Relaxed point defects in Cd4Te2SeS (I-4)

Each is one defect in a periodic cell, named by the atoms that it adds and removes. Nearby atoms may have rearranged, and its site needn't be the most stable one. Unless it was free, the lattice is the bulk crystal's, which may come from another functional.

One S vacancy (Cd24S5Se6Te12, charge +2), relaxed in r2SCAN+rVV10:
47
Lattice="3.1239 -9.3718 -6.2284 3.1239 9.3718 -6.2284 9.3718 -3.1239 6.2284" pbc="T T T"
Te 6.157 -3.17 -9.4
Cd 8.176 -1.785 -8.229
Cd 4.294 1.801 -8.226
Cd 4.76 -4.955 -7.742
S 6.252 -6.298 -6.235
Te 9.292 -3.128 -6.138
Te 3.124 3.115 -6.143
Cd 4.839 -7.818 -4.775
Cd 13.875 -4.698 -4.774
Cd 11.108 -1.486 -4.811
Cd 4.888 4.789 -4.759
Cd 7.573 -4.831 -4.682
Cd 4.432 -1.964 -4.294
Cd 8.054 1.96 -4.209
Se 6.341 -9.304 -3.191
Te 3.214 -6.197 -3.162
Se 12.385 -3.181 -3.203
Te 9.387 -6.254 -3.12
Te 3.104 0.065 -3.081
Se 12.51 3.098 -3.119
Te 9.351 6.221 -3.111
Se 6.286 -3.21 -3.035
Te 9.448 -0.072 -3.049
Se 6.183 3.251 -3.03
Cd 10.883 -10.757 -1.585
Cd 7.945 -8.022 -1.518
Cd 10.799 -4.465 -1.518
Cd 1.57 -1.726 -1.53
Cd 7.829 -1.732 -1.479
Cd 4.697 1.717 -1.476
Cd 10.933 1.753 -1.469
Cd 4.627 -4.514 -1.412
Cd 7.851 4.574 -1.417
Te 12.473 -6.255 -0.133
S 9.426 -9.385 -0.011
Te 6.31 -6.267 -0.038
S 3.124 -3.064 -0.007
S 9.339 -3.123 0.018
Te 6.31 0.034 0.017
S 9.379 3.128 -0.014
Cd 10.776 -7.823 1.477
Cd 4.586 -1.595 1.472
Cd 10.689 -1.631 1.523
Cd 8.036 1.641 1.537
Cd 8.002 -4.646 1.55
Se 9.376 0.005 3.105
Te 9.34 -3.116 6.191

One S vacancy (Cd24S5Se6Te12, charge -2), relaxed in r2SCAN+rVV10:
47
Lattice="3.1239 -9.3718 -6.2284 3.1239 9.3718 -6.2284 9.3718 -3.1239 6.2284" pbc="T T T"
Te 6.249 0.011 -12.443
Se 9.328 -0.018 -9.31
Te 6.412 -2.913 -9.121
Te 6.148 2.885 -9.094
Cd 4.768 -4.775 -7.784
Cd 4.755 0.811 -7.258
Cd 7.658 -0.751 -7.16
Te 9.314 -3.129 -6.384
S 6.243 -6.261 -6.263
S 12.418 -0.031 -6.208
Te 3.25 3.148 -6.18
S 6.266 6.222 -6.223
Cd 4.783 -1.134 -5.284
Cd 7.77 1.187 -5.184
Cd 7.574 -4.632 -4.757
Cd 11.029 -1.643 -4.716
Cd 4.856 -7.712 -4.646
Cd 13.941 -4.786 -4.627
Cd 4.892 4.775 -4.541
Se 6.081 -2.927 -3.356
Se 6.382 2.937 -3.293
Te 9.325 -6.217 -3.176
Te 3.128 -0.033 -3.151
Se 12.51 -3.142 -3.112
Te 9.408 0.018 -3.101
Se 12.512 3.116 -3.099
Cd 4.634 -4.46 -1.688
Cd 7.798 -1.789 -1.648
Cd 4.669 1.764 -1.611
Cd 7.826 4.4 -1.595
Cd 10.869 -10.728 -1.495
Cd 7.82 -7.96 -1.534
Cd 10.935 -4.578 -1.526
Cd 1.637 -1.74 -1.498
Cd 10.944 1.705 -1.465
S 9.421 -3.068 -0.071
Te 6.317 -6.074 -0.043
Te 6.238 -0.022 -0.029
S 9.401 3.128 0.014
Te 12.388 -6.406 0.093
Cd 8.088 -4.57 1.51
Cd 4.473 -1.591 1.54
Cd 10.792 -1.548 1.504
Cd 7.969 1.613 1.496
Cd 10.734 -8.063 1.674
Te 6.261 -3.131 3.119
Se 9.368 0.032 3.118

One Se vacancy (Cd24S6Se5Te12, charge +2), relaxed in r2SCAN+rVV10:
47
Lattice="3.1239 -9.3718 -6.2284 3.1239 9.3718 -6.2284 9.3718 -3.1239 6.2284" pbc="T T T"
Te 6.298 -3.241 -9.28
Te 6.19 3.146 -9.343
Cd 7.83 -1.411 -7.86
Cd 4.75 1.348 -7.808
Cd 4.644 -4.912 -7.728
S 6.236 -0.1 -6.33
S 6.176 -6.221 -6.167
Te 9.318 -3.102 -6.168
S 12.454 -0.015 -6.223
Cd 4.521 5.08 -5.185
Cd 7.983 1.153 -5.122
Cd 4.77 -7.755 -4.668
Cd 7.635 -4.788 -4.655
Cd 4.918 -1.594 -4.737
Cd 13.983 -4.746 -4.603
Cd 11.107 -1.489 -4.646
Te 3.187 0.053 -3.254
Se 6.259 -9.31 -3.128
Te 9.396 -6.229 -3.08
Se 6.249 -3.152 -3.119
Se 12.494 -3.143 -3.133
Te 9.337 0.01 -3.043
Cd 4.592 -4.499 -1.581
Cd 1.635 -1.633 -1.641
Cd 10.927 1.775 -1.569
Cd 10.849 -10.76 -1.502
Cd 7.88 -7.965 -1.518
Cd 10.902 -4.473 -1.502
Cd 7.831 -1.817 -1.525
Cd 4.277 1.379 -1.134
Cd 8.249 4.869 -1.076
S 3.169 -3.006 -0.088
Te 12.455 -0.084 -0.065
Te 6.251 -6.167 -0.033
Te 12.485 -6.236 -0.005
S 9.371 -3.117 0.009
Te 6.319 -0.014 0.029
Te 12.491 6.232 -0.019
S 9.489 3.078 0.083
Cd 10.735 -7.86 1.466
Cd 8.045 -4.657 1.534
Cd 10.67 -1.562 1.537
Cd 4.496 -1.566 1.556
Cd 7.987 1.658 1.568
Se 9.412 -6.245 3.1
Te 6.245 -3.142 3.071
Se 9.313 -0.005 3.133

One Se vacancy (Cd24S6Se5Te12, charge -2), relaxed in r2SCAN+rVV10:
47
Lattice="3.1239 -9.3718 -6.2284 3.1239 9.3718 -6.2284 9.3718 -3.1239 6.2284" pbc="T T T"
Te 6.475 -3.389 -9.491
Se 9.358 -0.047 -9.353
Cd 4.808 -4.89 -7.767
Cd 7.686 -1.46 -7.792
Cd 4.637 1.365 -7.783
S 6.231 0.025 -6.32
S 6.227 6.209 -6.269
S 6.303 -6.25 -6.209
Te 3.189 -3.078 -6.245
Te 9.401 -3.068 -6.229
S 12.497 -0.002 -6.218
Te 3.144 9.33 -6.207
Cd 5.274 4.165 -4.786
Cd 4.902 -7.749 -4.721
Cd 7.633 -4.66 -4.724
Cd 4.877 -1.386 -4.684
Cd 7.056 2.082 -4.739
Cd 13.972 -4.864 -4.648
Cd 10.961 -1.365 -4.649
Te 9.076 0.278 -3.284
Te 9.402 -6.26 -3.153
Se 12.45 -3.129 -3.217
Te 3.128 -6.243 -3.112
Se 6.281 -3.042 -3.109
Te 3.382 0.272 -2.965
Te 9.155 5.938 -2.941
Cd 7.862 -8.005 -1.56
Cd 1.763 -1.628 -1.577
Cd 10.785 1.818 -1.645
Cd 10.752 -10.936 -1.516
Cd 4.71 -4.48 -1.522
Cd 10.882 -4.49 -1.533
Cd 7.926 -1.614 -1.523
Cd 5.258 2.211 -1.493
Cd 7.347 3.972 -1.465
Te 12.368 0.046 -0.132
Te 6.282 -6.276 -0.017
S 9.397 -3.083 0.018
Te 6.215 -0.095 0.11
S 9.372 3.093 0.067
Cd 10.781 -7.815 1.499
Cd 7.924 -4.576 1.52
Cd 8.054 1.49 1.544
Cd 4.501 -1.777 1.588
Cd 10.857 -1.615 1.572
Se 9.428 -6.152 3.092
Se 9.347 -0.116 3.224

One Te vacancy (Cd24S6Se6Te11, charge +2), relaxed in r2SCAN+rVV10:
47
Lattice="3.1239 -9.3718 -6.2284 3.1239 9.3718 -6.2284 9.3718 -3.1239 6.2284" pbc="T T T"
Te 6.307 -3.09 -9.386
Te 6.191 3.093 -9.369
Se 9.396 -0.042 -9.345
Cd 4.754 -4.786 -7.726
Cd 7.728 -1.329 -7.721
Cd 4.744 1.339 -7.708
S 6.293 -6.19 -6.257
Te 9.363 -3.091 -6.272
Te 3.125 -3.068 -6.232
S 6.242 0.006 -6.184
S 12.477 0.025 -6.213
Te 9.366 3.117 -6.177
S 6.284 6.19 -6.195
Cd 7.674 -4.659 -4.709
Cd 4.845 -1.48 -4.664
Cd 11.066 -1.511 -4.736
Cd 7.625 1.509 -4.668
Cd 4.858 4.661 -4.731
Cd 5.238 -7.411 -4.378
Cd 13.514 -5.073 -4.387
Te 9.376 -6.261 -3.136
Se 6.209 -3.136 -3.119
Se 12.487 -3.075 -3.133
Te 9.377 -0.008 -3.115
Te 3.082 0.058 -3.063
Se 6.24 3.122 -3.105
Se 12.462 3.109 -3.113
Te 9.41 6.186 -3.082
Cd 10.567 -10.393 -1.869
Cd 1.951 -2.102 -1.836
Cd 7.853 -1.767 -1.571
Cd 7.824 -7.947 -1.498
Cd 4.671 -4.574 -1.521
Cd 10.869 -4.491 -1.549
Cd 4.69 1.742 -1.483
Cd 10.901 1.68 -1.512
Cd 7.805 4.5 -1.504
S 9.367 -3.122 -0.035
Te 6.255 -0.044 -0.02
Te 12.494 -0.038 -0.003
S 9.349 3.085 -0.048
Cd 10.76 -7.807 1.47
Cd 8.03 -4.625 1.479
Cd 4.559 -1.64 1.511
Cd 10.718 -1.627 1.481
Cd 7.962 1.568 1.482
Se 9.434 0.038 3.112

One Te vacancy (Cd24S6Se6Te11, charge -2), relaxed in r2SCAN+rVV10:
47
Lattice="3.1239 -9.3718 -6.2284 3.1239 9.3718 -6.2284 9.3718 -3.1239 6.2284" pbc="T T T"
Te 6.112 -2.912 -9.58
Cd 4.695 -4.818 -7.966
Cd 7.768 -1.403 -7.84
Cd 4.738 1.395 -7.848
S 6.204 -6.176 -6.36
Te 9.374 -3.125 -6.253
S 6.253 -0.001 -6.275
S 12.577 0.01 -6.111
Cd 4.81 -8.236 -5.321
Cd 13.917 -4.3 -5.183
Cd 7.619 -4.785 -4.761
Cd 4.844 -1.527 -4.772
Cd 7.614 1.555 -4.759
Cd 4.814 4.832 -4.753
Cd 11.091 -1.472 -4.655
Te 3.259 -6.477 -3.363
Se 6.253 -9.35 -3.153
Se 6.238 -3.143 -3.153
Te 3.111 -0.02 -3.161
Se 6.236 3.204 -3.176
Te 9.372 -6.285 -3.119
Se 12.445 -3.155 -3.108
Te 9.33 0.058 -3.077
Cd 4.587 -4.628 -1.654
Cd 4.612 1.79 -1.616
Cd 10.956 1.855 -1.562
Cd 7.911 -8.108 -1.501
Cd 10.849 -4.499 -1.491
Cd 7.791 -1.732 -1.497
Cd 7.925 4.49 -1.548
Cd 1.723 -1.024 -0.813
Cd 10.892 -11.503 -0.643
S 3.141 -3.141 -0.09
Te 12.469 -6.288 -0.022
Te 6.303 -6.242 -0.02
S 9.328 -3.111 0.027
Te 6.187 0.039 0.009
Te 12.493 -0.006 -0.035
S 9.357 3.069 0.036
Cd 8.043 -4.695 1.632
Cd 4.509 -1.69 1.554
Cd 10.698 -1.541 1.567
Cd 8.065 1.48 1.619
Cd 10.748 -7.796 1.716
Te 6.348 -3.066 3.181
Se 9.573 -6.03 3.347
Se 9.236 -0.207 3.315

One Te vacancy (Cd24S6Se6Te11, charge -1, atomic moments summing to 0.5 μB), relaxed in r2SCAN+rVV10:
47
Lattice="3.1239 -9.3718 -6.2284 3.1239 9.3718 -6.2284 9.3718 -3.1239 6.2284" pbc="T T T"
Te 6.103 -2.934 -9.562
Cd 4.696 -4.834 -7.918
Cd 7.729 -1.407 -7.821
Cd 4.738 1.411 -7.819
S 6.148 -6.264 -6.321
Te 9.326 -3.145 -6.248
S 6.226 -0.002 -6.25
Cd 4.686 -8.238 -5.251
Cd 13.991 -4.293 -5.169
Cd 7.556 -4.812 -4.756
Cd 7.623 1.542 -4.755
Cd 4.827 -1.518 -4.711
Cd 11.07 -1.47 -4.715
Cd 4.824 4.819 -4.724
Te 3.245 -6.432 -3.319
Se 6.2 -9.362 -3.192
Se 12.507 -3.117 -3.192
Se 6.232 3.176 -3.16
Te 9.375 -6.275 -3.143
Se 6.236 -3.141 -3.13
Te 3.076 -0.017 -3.071
Te 9.356 0.052 -3.088
Cd 4.576 -4.568 -1.593
Cd 10.899 -4.492 -1.563
Cd 4.637 1.775 -1.562
Cd 7.904 -8.092 -1.543
Cd 7.842 -1.753 -1.506
Cd 10.948 1.835 -1.547
Cd 7.889 4.484 -1.535
Cd 1.501 -1.174 -0.953
Cd 11.088 -11.349 -0.849
Te 12.477 -6.261 -0.021
Te 6.305 -6.241 -0.019
S 3.114 -3.076 -0.033
S 9.385 -3.129 0.006
Te 6.251 0.025 0.017
Te 12.486 -0.004 -0.008
S 9.404 3.135 0.041
S 9.473 -9.401 0.051
Cd 8.065 -4.683 1.609
Cd 4.554 -1.655 1.574
Cd 10.709 -1.56 1.581
Cd 8.089 1.524 1.611
Cd 10.759 -7.812 1.659
Te 6.367 -3.095 3.22
Se 9.564 -6.051 3.344
Se 9.237 -0.206 3.326

One Cd vacancy (Cd23S6Se6Te12, charge -1, atomic moments summing to 0.6 μB), relaxed in r2SCAN+rVV10:
47
Lattice="3.1239 -9.3718 -6.2284 3.1239 9.3718 -6.2284 9.3718 -3.1239 6.2284" pbc="T T T"
Te 6.218 -3.098 -9.35
Cd 7.845 -1.341 -7.814
Cd 4.8 1.393 -7.821
Cd 4.808 -4.912 -7.717
Te 3.164 3.114 -6.259
S 6.127 -6.338 -6.156
Te 9.347 -3.138 -6.206
S 6.249 -0.026 -6.236
Te 3.301 -9.138 -5.959
Cd 7.543 -4.82 -4.778
Cd 13.937 -4.646 -4.822
Cd 4.849 -1.528 -4.714
Cd 11.131 -1.532 -4.719
Cd 7.628 1.517 -4.734
Cd 4.859 4.767 -4.69
Te 3.269 -6.458 -3.308
Se 6.115 -9.224 -3.206
Te 9.338 -6.256 -3.106
Se 6.235 -3.147 -3.126
Se 12.497 -3.145 -3.113
Te 3.117 -0.004 -3.082
Te 9.366 -0.016 -3.115
Se 6.237 3.117 -3.12
Cd 7.82 -8.111 -1.577
Cd 4.577 -4.582 -1.6
Cd 10.871 -4.519 -1.533
Cd 7.814 -1.753 -1.513
Cd 10.881 1.743 -1.522
Cd 4.561 1.838 -1.465
Cd 7.847 4.522 -1.532
Cd 10.987 -10.825 -1.427
Cd 1.531 -1.628 -1.384
S 9.394 -9.373 0.011
Te 6.26 -6.261 -0.028
Te 12.483 -6.261 -0.013
S 3.133 -3.131 -0.019
S 9.368 -3.12 0.006
Te 6.211 0.013 -0.007
S 9.37 3.132 0
Cd 7.984 -4.658 1.524
Cd 10.767 -1.605 1.533
Cd 7.969 1.607 1.533
Cd 10.81 -7.904 1.577
Cd 4.418 -1.532 1.586
Te 6.267 -3.094 3.126
Se 9.376 0.008 3.117
Se 9.414 -6.231 3.158

One interstitial S atom (Cd24S7Se6Te12, charge -2), relaxed in r2SCAN+rVV10:
49
Lattice="3.1239 -9.3718 -6.2284 3.1239 9.3718 -6.2284 9.3718 -3.1239 6.2284" pbc="T T T"
Te 6.323 -0.013 -12.381
Te 6.278 -3.177 -9.321
Se 9.342 0.01 -9.237
Cd 4.826 1.418 -7.825
Cd 7.742 -1.431 -7.707
Cd 4.751 -4.795 -7.572
Te 9.401 -3.174 -6.28
S 6.203 -0.042 -6.269
Te 3.44 3.125 -6.196
S 6.328 -6.145 -6.131
Te 3.141 -3.05 -6.109
Cd 7.553 1.572 -4.853
Cd 11.142 -1.556 -4.799
Cd 4.98 -7.756 -4.721
Cd 5.02 4.745 -4.667
Cd 7.726 -4.668 -4.593
Cd 13.924 -4.691 -4.629
Cd 4.869 -1.432 -4.606
Te 9.345 0.019 -3.455
Te 9.457 -6.34 -3.166
Te 3.22 -6.21 -3.186
Se 12.495 -3.081 -3.094
Se 6.336 -3.009 -3.075
Te 3.017 0.058 -3.149
Se 6.326 3.111 -3.064
Se 12.424 3.021 -2.997
Cd 10.918 -4.582 -1.556
Cd 4.676 -4.406 -1.581
Cd 4.518 1.838 -1.578
Cd 7.98 4.554 -1.573
Cd 7.89 -7.961 -1.5
Cd 1.583 -1.758 -1.546
Cd 10.956 -10.767 -1.443
Cd 7.956 -1.597 -1.422
Cd 10.774 1.546 -1.405
Te 6.215 -6.2 -0.068
S 9.413 -9.346 0.007
S 9.347 -3.398 -0.033
S 3.142 -3.095 -0.024
S 9.364 -0.052 0.002
Te 5.924 0.048 -0.048
S 9.427 3.322 0.029
Cd 10.689 -1.573 1.435
Cd 8.057 1.49 1.453
Cd 10.735 -7.819 1.566
Cd 8.009 -4.762 1.566
Cd 4.418 -1.569 1.554
Te 6.314 -3.043 3.056
Se 9.453 0.038 3.394

One interstitial S atom (Cd24S7Se6Te12, charge -1, atomic moments summing to 0.7 μB), relaxed in r2SCAN+rVV10:
49
Lattice="3.1239 -9.3718 -6.2284 3.1239 9.3718 -6.2284 9.3718 -3.1239 6.2284" pbc="T T T"
Te 6.319 -0.002 -12.379
Te 6.229 -3.147 -9.309
Se 9.394 -0.008 -9.306
Cd 7.748 -1.383 -7.756
Cd 4.733 1.392 -7.814
Cd 4.798 -4.829 -7.546
Te 9.364 -3.141 -6.289
S 6.189 -0.016 -6.287
Te 3.232 3.112 -6.221
S 6.36 -6.216 -6.123
Te 3.166 -3.091 -6.093
Cd 7.553 1.581 -4.871
Cd 11.139 -1.558 -4.811
Cd 4.94 -7.745 -4.68
Cd 13.904 -4.676 -4.657
Cd 4.879 4.776 -4.704
Cd 7.72 -4.679 -4.618
Cd 4.888 -1.44 -4.621
Te 9.335 0.019 -3.45
Se 6.285 3.157 -3.151
Te 9.445 -6.322 -3.146
Te 3.176 -6.224 -3.116
Se 12.455 -3.103 -3.108
Se 6.326 -3.043 -3.082
Te 3.085 0.043 -3.085
Se 12.45 3.048 -3.006
Cd 4.669 -4.414 -1.556
Cd 4.625 1.839 -1.568
Cd 7.905 4.59 -1.606
Cd 7.89 -7.985 -1.512
Cd 10.948 -4.618 -1.524
Cd 1.591 -1.752 -1.517
Cd 8.054 -1.707 -1.507
Cd 10.7 1.651 -1.5
Cd 10.941 -10.767 -1.423
Te 6.237 -6.21 -0.078
Te 6.151 0.039 -0.07
S 9.409 -9.343 0.017
S 9.396 -3.388 0.003
S 3.141 -3.099 0
S 9.365 -0.035 0.032
S 9.384 3.35 -0.01
Cd 4.527 -1.579 1.509
Cd 8.146 1.598 1.55
Cd 10.74 -7.833 1.579
Cd 8 -4.766 1.562
Cd 10.637 -1.636 1.563
Te 6.338 -3.055 3.069
Se 9.457 0.036 3.418

One interstitial Se atom (Cd24S6Se7Te12, charge -2), relaxed in r2SCAN+rVV10:
49
Lattice="3.1239 -9.3718 -6.2284 3.1239 9.3718 -6.2284 9.3718 -3.1239 6.2284" pbc="T T T"
Se 9.361 -0.005 -9.321
Te 6.159 3.171 -9.259
Te 6.347 -3.114 -9
Cd 4.837 1.143 -7.767
Cd 4.762 -4.924 -7.679
Cd 7.893 -1.367 -7.579
S 12.456 -0.013 -6.263
Te 9.224 3.084 -6.272
Te 3.145 -9.049 -6.179
Te 3.135 -3.135 -6.231
S 6.317 -6.251 -6.147
Te 9.484 -3.105 -6.112
S 6.328 -0.049 -6.104
Cd 13.981 -4.863 -4.806
Cd 4.704 4.706 -4.812
Cd 7.699 -4.712 -4.686
Cd 4.82 -1.516 -4.679
Cd 4.867 -7.638 -4.578
Cd 11.268 -1.547 -4.63
Cd 7.582 1.56 -4.6
Se 12.592 -3.284 -3.182
Te 9.403 -0.02 -3.154
Se 6.265 -3.118 -3.134
Se 6.102 3.144 -3.138
Te 9.332 -6.254 -3.004
Te 3.078 -0.101 -3.005
Te 9.438 6.211 -3.05
Cd 10.923 -10.644 -1.571
Cd 10.861 1.725 -1.574
Cd 7.726 4.51 -1.578
Cd 7.776 -8.001 -1.463
Cd 10.928 -4.479 -1.51
Cd 4.621 -4.438 -1.539
Cd 1.478 -1.789 -1.466
Cd 7.836 -1.687 -1.549
Cd 4.61 1.704 -1.497
S 9.315 -3.124 -0.076
Te 12.484 -0.45 -0.067
S 9.08 3.104 -0.052
Te 6.222 -0.019 0.032
Se 12.414 3.011 -0.015
S 3.293 -3.118 0.076
Cd 7.877 -4.641 1.345
Cd 10.731 -7.871 1.449
Cd 7.896 1.64 1.546
Cd 4.567 -1.65 1.616
Cd 10.715 -1.747 1.572
Se 9.294 -6.219 2.792
Se 9.416 0.059 3.049

One interstitial Se atom (Cd24S6Se7Te12, charge -1, atomic moments summing to 0.7 μB), relaxed in r2SCAN+rVV10:
49
Lattice="3.1239 -9.3718 -6.2284 3.1239 9.3718 -6.2284 9.3718 -3.1239 6.2284" pbc="T T T"
Te 6.227 3.146 -9.232
Te 6.225 -3.097 -9.146
Cd 4.819 1.154 -7.811
Cd 4.692 -4.946 -7.732
Cd 7.859 -1.35 -7.736
Te 3.131 -9.011 -6.22
S 6.301 -6.219 -6.22
Te 9.413 -3.083 -6.201
S 6.309 -0.083 -6.175
S 12.458 0.041 -6.207
Te 9.318 3.083 -6.181
Se 3.06 6.194 -6.025
Cd 13.794 -4.668 -4.929
Cd 4.815 4.598 -4.846
Cd 7.681 -4.7 -4.725
Cd 4.83 -1.532 -4.693
Cd 11.15 -1.504 -4.67
Cd 7.598 1.485 -4.654
Cd 4.9 -7.623 -4.623
Se 12.491 -3.216 -3.178
Se 6.144 3.093 -3.155
Se 6.275 -9.351 -3.138
Te 9.323 -6.249 -3.063
Se 6.272 -3.124 -3.142
Te 9.379 -0.016 -3.09
Te 3.079 -0.104 -3.038
Te 9.444 6.24 -3.022
Cd 10.885 -10.567 -1.562
Cd 7.714 4.527 -1.611
Cd 7.798 -7.984 -1.475
Cd 4.721 -4.486 -1.507
Cd 10.889 -4.512 -1.512
Cd 7.845 -1.75 -1.513
Cd 4.593 1.699 -1.53
Cd 10.901 1.653 -1.441
Cd 1.587 -1.74 -1.322
Te 12.49 -0.441 -0.061
S 9.097 3.116 -0.102
Te 12.485 -6.276 0
S 9.295 -3.204 -0.015
Te 6.222 -0.018 -0.011
S 3.334 -3.161 0.075
Cd 10.764 -7.879 1.549
Cd 7.952 -4.701 1.546
Cd 7.886 1.649 1.498
Cd 10.693 -1.768 1.558
Cd 4.606 -1.646 1.595
Se 9.379 0.049 2.997
Se 9.391 -6.26 3.066

One interstitial Te atom (Cd24S6Se6Te13, charge -2), loosely relaxed in r2SCAN+rVV10:
49
Lattice="3.1239 -9.3718 -6.2284 3.1239 9.3718 -6.2284 9.3718 -3.1239 6.2284" pbc="T T T"
Te 6.35 -3.21 -9.238
Cd 5.135 1.113 -7.958
Cd 4.611 -5.004 -7.832
Cd 7.838 -1.409 -7.793
Te 3.727 3.194 -7.034
S 6.374 -6.2 -6.348
S 6.366 -0.134 -6.172
Te 9.347 -3.054 -6.136
S 12.408 -0.067 -5.98
Te 3.252 9.043 -5.935
Cd 4.753 4.707 -4.998
Cd 5.123 -7.839 -4.919
Cd 13.746 -5.091 -4.667
Cd 7.615 -4.722 -4.684
Cd 4.812 -1.544 -4.726
Cd 7.651 1.521 -4.737
Cd 11.078 -1.599 -4.463
Te 3.42 -6.362 -3.353
Se 6.175 3.192 -3.331
Te 3.054 0.088 -3.246
Se 6.342 -9.368 -3.101
Te 9.355 -6.219 -3.053
Se 12.581 -3.276 -3.091
Se 6.243 -3.083 -3.094
Te 9.331 0.046 -3.06
Cd 7.572 4.868 -1.882
Cd 4.661 1.797 -1.707
Cd 4.622 -4.551 -1.576
Cd 1.654 -1.727 -1.602
Cd 7.974 -8.089 -1.463
Cd 7.815 -1.668 -1.46
Cd 10.702 1.968 -1.503
Cd 10.922 -4.502 -1.432
Cd 10.756 -11.18 -0.913
S 9.07 3.651 -0.34
Te 6.262 -6.292 -0.064
S 3.22 -3.058 -0.075
Te 6.225 0.17 -0.059
Te 12.463 -6.319 0.046
S 9.306 -3.138 -0.009
Te 10.537 0.966 1.1
Cd 4.554 -1.504 1.411
Cd 7.923 -4.66 1.499
Cd 7.992 1.833 1.457
Cd 10.766 -7.936 1.692
Cd 10.245 -1.644 1.85
Te 6.31 -2.956 3.023
Se 9.335 -6.192 3.085
Se 8.914 -0.263 3.76

Cd in place of one S atom (Cd25S5Se6Te12, charge +4), relaxed in r2SCAN+rVV10:
48
Lattice="3.1239 -9.3718 -6.2284 3.1239 9.3718 -6.2284 9.3718 -3.1239 6.2284" pbc="T T T"
Te 6.145 -3.192 -9.397
Cd 4.337 1.728 -8.374
Cd 8.163 -1.785 -8.246
Cd 4.746 -4.947 -7.718
S 6.231 -6.273 -6.21
Te 9.24 -3.138 -6.15
Cd 11.126 -1.53 -4.875
Cd 4.871 -7.866 -4.783
Cd 13.941 -4.689 -4.802
Cd 4.873 4.922 -4.785
Cd 7.563 -4.839 -4.642
Cd 4.622 1.714 -4.469
Cd 4.371 -2.031 -4.258
Cd 8.181 1.947 -4.203
Se 12.376 -3.236 -3.268
Se 6.354 -9.331 -3.197
Te 3.256 -6.23 -3.194
Te 9.36 6.154 -3.183
Te 9.385 -6.268 -3.13
Te 9.512 -0.126 -3.05
Se 6.283 -3.19 -3.042
Te 3.02 0.036 -2.974
Se 6.22 3.245 -3.041
Cd 10.88 -10.804 -1.68
Cd 10.821 1.927 -1.681
Cd 7.996 -8.08 -1.551
Cd 10.805 -4.484 -1.557
Cd 7.842 -1.754 -1.502
Cd 4.689 -4.581 -1.45
Cd 1.422 -1.961 -1.385
Cd 7.972 4.704 -1.283
Cd 4.739 1.723 -1.248
S 9.459 -9.462 -0.065
Te 6.347 -6.331 -0.082
Te 12.473 -6.237 -0.147
Te 12.463 -0.008 -0.067
S 9.351 -3.15 -0.023
S 3.205 -3.1 -0.05
Te 6.372 -0.017 0.046
S 9.417 3.108 -0.006
Cd 10.843 -7.931 1.385
Cd 8.023 -4.688 1.476
Cd 4.586 -1.595 1.479
Cd 10.571 -1.62 1.496
Cd 8.038 1.656 1.551
Se 9.457 -6.321 2.997
Se 9.39 0.026 3.104
Te 9.376 -3.113 6.127

Cd in place of one S atom (Cd25S5Se6Te12, charge -2), relaxed in r2SCAN+rVV10:
48
Lattice="3.1239 -9.3718 -6.2284 3.1239 9.3718 -6.2284 9.3718 -3.1239 6.2284" pbc="T T T"
Te 6.215 -3.261 -9.579
Cd 7.289 -0.937 -8.333
Cd 5.099 0.961 -8.317
Cd 4.692 -4.762 -7.75
Te 9.017 -2.779 -6.483
Te 3.458 2.764 -6.41
S 6.267 -6.13 -6.271
Te 3.111 -3.052 -6.185
S 6.263 6.163 -6.16
Te 15.54 -3.063 -6.129
Cd 6.201 -0.016 -5.971
Te 9.457 3.018 -6.029
Cd 10.916 -1.461 -4.905
Cd 4.89 -7.615 -4.757
Cd 13.752 -4.81 -4.779
Cd 7.665 -4.56 -4.79
Cd 4.905 4.493 -4.764
Cd 4.869 -1.616 -4.369
Cd 7.658 1.506 -4.393
Se 12.325 -3.116 -3.361
Se 6.325 -9.293 -3.287
Te 9.372 -6.152 -3.178
Te 3.114 -6.087 -3.225
Te 9.405 6.226 -3.071
Se 12.5 3.096 -2.996
Se 6.273 -3.315 -2.887
Te 3.007 -0.038 -2.902
Te 9.505 -0.049 -2.932
Se 6.274 3.213 -2.901
Cd 10.934 -10.7 -1.568
Cd 7.834 -7.91 -1.584
Cd 10.94 -4.447 -1.531
Cd 7.908 -1.811 -1.468
Cd 4.628 1.737 -1.472
Cd 4.67 -4.707 -1.326
Cd 1.526 -1.785 -1.317
Cd 11.074 1.601 -1.332
Cd 7.757 4.724 -1.339
S 9.325 -9.359 -0.097
S 9.316 3.067 -0.102
Te 6.282 -0.025 0.002
S 9.464 -3.118 0.072
Cd 10.64 -7.761 1.403
Cd 4.563 -1.668 1.501
Cd 10.937 -1.585 1.494
Cd 7.984 1.626 1.534
Cd 8.076 -4.657 1.556
Se 9.443 0.017 3.056

Cd in place of one S atom (Cd25S5Se6Te12, charge -4), relaxed in r2SCAN+rVV10:
48
Lattice="3.1239 -9.3718 -6.2284 3.1239 9.3718 -6.2284 9.3718 -3.1239 6.2284" pbc="T T T"
Te 6.291 -3.132 -9.398
Cd 5.405 0.815 -7.859
Cd 7.506 -1.042 -7.713
Cd 4.685 -4.628 -7.631
Te 9.391 -3.092 -6.427
S 6.239 -6.111 -6.172
Te 15.565 -3.085 -6.15
S 6.256 6.186 -6.157
Te 3.176 -2.899 -5.989
Te 9.279 2.915 -5.968
Cd 7.342 0.71 -5.38
Cd 6.044 -1.885 -5.313
Cd 4.544 0.522 -5.196
Cd 13.795 -4.756 -4.667
Cd 7.685 -4.555 -4.688
Cd 11.013 -1.519 -4.735
Cd 4.842 4.567 -4.673
Cd 4.863 -7.659 -4.648
Se 6.321 -9.345 -3.202
Se 12.534 -2.999 -3.169
Te 9.308 0.087 -3.178
Se 6.346 2.946 -3.215
Te 3.05 -6.154 -3.113
Se 12.44 3.151 -3.074
Te 9.388 -6.102 -3.024
Se 6.25 -3.218 -2.854
Te 2.887 0.12 -2.882
Cd 7.781 4.441 -1.608
Cd 10.845 -10.739 -1.511
Cd 7.78 -7.887 -1.522
Cd 11.058 -4.36 -1.465
Cd 7.966 -1.712 -1.547
Cd 10.796 1.753 -1.493
Cd 4.618 1.905 -1.529
Cd 1.518 -1.843 -1.37
Cd 4.695 -4.688 -1.343
Te 12.5 0.008 -0.155
Te 6.252 0.049 -0.053
S 9.308 -9.338 -0.034
S 9.282 3.141 0.033
S 9.471 -3.012 0.058
Cd 10.701 -7.76 1.436
Cd 8.031 -4.656 1.386
Cd 4.563 -1.602 1.48
Cd 10.744 -1.365 1.584
Cd 7.877 1.669 1.571
Te 6.292 -3.155 3.08
Se 9.311 0.167 3.225
